Relaxed structures: P42/mnm MnO2(100) on P42/nmc HfO2(100)

3 cells of MnO2(100) on 2 of HfO2(100), with [01-1] along [001]; the film is strained by +2.6% and −4.8% in the plane and +1.5% along its normal. The learned potential PET-MAD placed the film on the substrate, for up to three pairs of terminations. DFT then relaxed up to 6 Å on each side of the interface, with the rest of the substrate held and the rest of the film rigid, and the same atoms of each slab alone.

The interface (22 Hf, 30 Mn and 104 O atoms), relaxed in r2SCAN+rVV10:
156
Lattice="0 5.1523 0 -7.1284 0 0 0 0 56" pbc="T T F"
O -5.346 0.911 6.911
O -1.782 0.911 6.911
O -5.348 3.343 6.976
O -1.783 3.343 6.976
Hf -3.565 2.046 7.251
Hf -0.001 2.046 7.251
Hf -5.346 4.676 8.516
Hf -1.782 4.676 8.516
O -7.127 0.693 8.763
O -3.563 0.693 8.763
O -3.565 3.313 8.81
O -0.001 3.313 8.81
O -5.348 4.135 10.576
O -1.784 4.135 10.576
O -5.346 1.568 10.732
O -1.782 1.568 10.732
Hf -7.126 2.522 10.742
Hf -3.562 2.522 10.742
Hf -5.346 0 12.415
Hf -1.782 0 12.415
O -3.564 1.038 12.415
O 0 1.038 12.415
O -3.564 3.615 12.415
O 0 3.615 12.415
O -5.346 1.538 14.197
O -1.782 1.538 14.197
Hf -3.564 2.576 14.197
Hf 0 2.576 14.197
O -5.346 4.114 14.197
O -1.782 4.114 14.197
Hf -5.346 0 15.98
Hf -1.782 0 15.98
O -3.564 1.038 15.98
O 0 1.038 15.98
O -3.564 3.615 15.98
O 0 3.615 15.98
O -5.346 1.538 17.762
O -1.782 1.538 17.762
Hf -3.564 2.576 17.762
Hf 0 2.576 17.762
O -5.346 4.114 17.762
O -1.782 4.114 17.762
Hf -5.346 0 19.544
Hf -1.782 0 19.544
O -3.564 1.038 19.544
O 0 1.038 19.544
O -3.564 3.615 19.544
O 0 3.615 19.544
O -1.759 1.686 21.078
Hf -3.525 2.605 21.349
O -5.315 4.098 21.264
O -5.336 1.519 21.424
Hf -0.001 2.62 21.364
O -1.788 4.152 21.474
Hf -5.326 0.087 23.003
O -3.347 1.07 23
O -0.135 1.07 23.06
O -6.82 3.668 23.258
O -3.837 3.681 23.315
Hf -1.734 4.958 23.378
O -5.248 1.377 24.629
O -1.739 3.509 24.724
Hf -3.414 2.307 24.828
Hf -0.034 2.277 24.913
O -1.808 1.086 25.116
O -6.287 3.616 26.136
O -6.626 1.24 26.77
O -3.894 2.916 26.769
O -1.632 4.523 27.076
Mn -5.745 2.76 27.59
Mn -0.925 0.857 27.843
Mn -3.207 4.31 27.855
O -2.676 0.846 28.527
O -0.277 2.572 28.517
O -5.008 4.311 28.465
O -5.001 1.702 29.147
O -2.632 3.398 29.249
O -0.238 5.122 29.214
Mn -5.632 0.119 29.94
Mn -3.336 1.804 29.983
Mn -0.875 3.497 30.003
O -3.967 0.234 30.767
O -1.588 1.948 30.779
O -6.325 3.675 30.773
O -6.332 1.103 31.402
O -3.967 2.813 31.421
O -1.583 4.53 31.418
Mn -0.902 0.945 32.213
Mn -5.655 2.663 32.213
Mn -3.278 4.38 32.213
O -2.577 0.792 33.047
O -0.201 2.51 33.047
O -4.954 4.227 33.047
O -4.953 1.649 33.602
O -2.577 3.367 33.602
O -0.201 5.084 33.602
Mn -5.655 0.086 34.437
Mn -3.279 1.804 34.437
Mn -0.903 3.521 34.437
O -3.981 0.239 35.271
O -1.605 1.956 35.271
O -6.357 3.674 35.271
O -6.357 1.098 35.828
O -3.98 2.815 35.828
O -1.604 4.533 35.828
Mn -0.902 0.945 36.661
Mn -5.655 2.663 36.661
Mn -3.278 4.38 36.661
O -2.577 0.792 37.495
O -0.201 2.51 37.495
O -4.954 4.227 37.495
O -4.953 1.649 38.05
O -2.577 3.367 38.05
O -0.201 5.084 38.05
Mn -5.655 0.086 38.885
Mn -3.279 1.804 38.885
Mn -0.903 3.521 38.885
O -3.981 0.239 39.719
O -1.605 1.956 39.719
O -6.357 3.674 39.719
O -6.357 1.098 40.275
O -3.98 2.815 40.275
O -1.604 4.533 40.275
Mn -0.902 0.945 41.108
Mn -5.655 2.663 41.108
Mn -3.278 4.38 41.108
O -2.577 0.792 41.942
O -0.201 2.51 41.942
O -4.954 4.227 41.942
O -4.953 1.649 42.498
O -2.577 3.367 42.498
O -0.201 5.084 42.498
Mn -5.655 0.086 43.332
Mn -3.279 1.804 43.332
Mn -0.903 3.521 43.332
O -3.973 0.239 44.158
O -1.597 1.956 44.158
O -6.35 3.674 44.158
O -6.346 1.101 44.752
O -3.97 2.819 44.752
O -1.594 4.536 44.752
Mn -0.902 0.948 45.57
Mn -5.654 2.666 45.57
Mn -3.278 4.383 45.57
O -2.623 0.842 46.357
O -0.246 2.56 46.357
O -4.999 4.277 46.357
O -0.279 0.043 47.057
O -5.032 1.76 47.057
O -2.655 3.478 47.057
Mn -5.626 0.004 47.821
Mn -3.25 1.721 47.821
Mn -0.873 3.439 47.821
O -4.13 0.424 48.778
O -1.754 2.141 48.778
O -6.507 3.859 48.778

The strained slab of P42/mnm MnO2(100) alone (30 Mn and 60 O atoms), relaxed in r2SCAN+rVV10:
90
Lattice="0 5.1523 0 -7.1284 0 0 0 0 35.84" pbc="T T F"
O -6.369 1.308 7.035
O -3.993 3.026 7.035
O -1.617 4.743 7.035
Mn -0.798 0.958 7.931
Mn -5.55 2.676 7.931
Mn -3.174 4.393 7.931
O -2.571 0.939 8.662
O -0.195 2.657 8.662
O -4.947 4.374 8.662
O -0.172 0.04 9.335
O -4.924 1.757 9.336
O -2.548 3.475 9.335
Mn -5.577 0.147 10.115
Mn -3.201 1.865 10.115
Mn -0.825 3.582 10.115
O -3.889 0.303 10.916
O -1.513 2.021 10.916
O -6.265 3.738 10.916
O -6.267 1.166 11.556
O -3.891 2.884 11.556
O -1.515 4.601 11.556
Mn -0.828 1.008 12.36
Mn -5.58 2.725 12.36
Mn -3.204 4.443 12.36
O -2.503 0.855 13.194
O -0.127 2.572 13.194
O -4.879 4.29 13.194
O -4.879 1.712 13.749
O -2.502 3.429 13.749
O -0.126 5.147 13.749
Mn -5.581 0.149 14.583
Mn -3.204 1.866 14.583
Mn -0.828 3.584 14.583
O -3.906 0.301 15.417
O -1.53 2.019 15.417
O -6.282 3.736 15.417
O -6.282 1.16 15.974
O -3.906 2.878 15.974
O -1.53 4.595 15.974
Mn -0.828 1.008 16.807
Mn -5.58 2.725 16.807
Mn -3.204 4.443 16.807
O -2.503 0.855 17.641
O -0.127 2.572 17.641
O -4.879 4.29 17.641
O -4.879 1.712 18.196
O -2.502 3.429 18.196
O -0.126 5.147 18.196
Mn -5.581 0.149 19.031
Mn -3.204 1.866 19.031
Mn -0.828 3.584 19.031
O -3.906 0.301 19.865
O -1.53 2.019 19.865
O -6.282 3.736 19.865
O -6.282 1.16 20.422
O -3.906 2.878 20.422
O -1.53 4.595 20.422
Mn -0.828 1.008 21.255
Mn -5.58 2.725 21.255
Mn -3.204 4.443 21.255
O -2.503 0.855 22.089
O -0.127 2.572 22.089
O -4.879 4.29 22.089
O -4.879 1.712 22.644
O -2.502 3.429 22.644
O -0.126 5.147 22.644
Mn -5.581 0.149 23.479
Mn -3.204 1.866 23.479
Mn -0.828 3.584 23.479
O -3.899 0.302 24.304
O -1.523 2.019 24.304
O -6.275 3.737 24.304
O -6.272 1.164 24.899
O -3.896 2.882 24.899
O -1.519 4.599 24.899
Mn -0.827 1.011 25.717
Mn -5.58 2.728 25.717
Mn -3.204 4.446 25.717
O -2.548 0.905 26.504
O -0.172 2.622 26.504
O -4.924 4.34 26.504
O -0.204 0.105 27.203
O -4.957 1.823 27.203
O -2.581 3.54 27.203
Mn -5.551 0.067 27.967
Mn -3.175 1.784 27.967
Mn -0.799 3.502 27.967
O -4.056 0.487 28.925
O -1.68 2.204 28.925
O -6.432 3.922 28.925
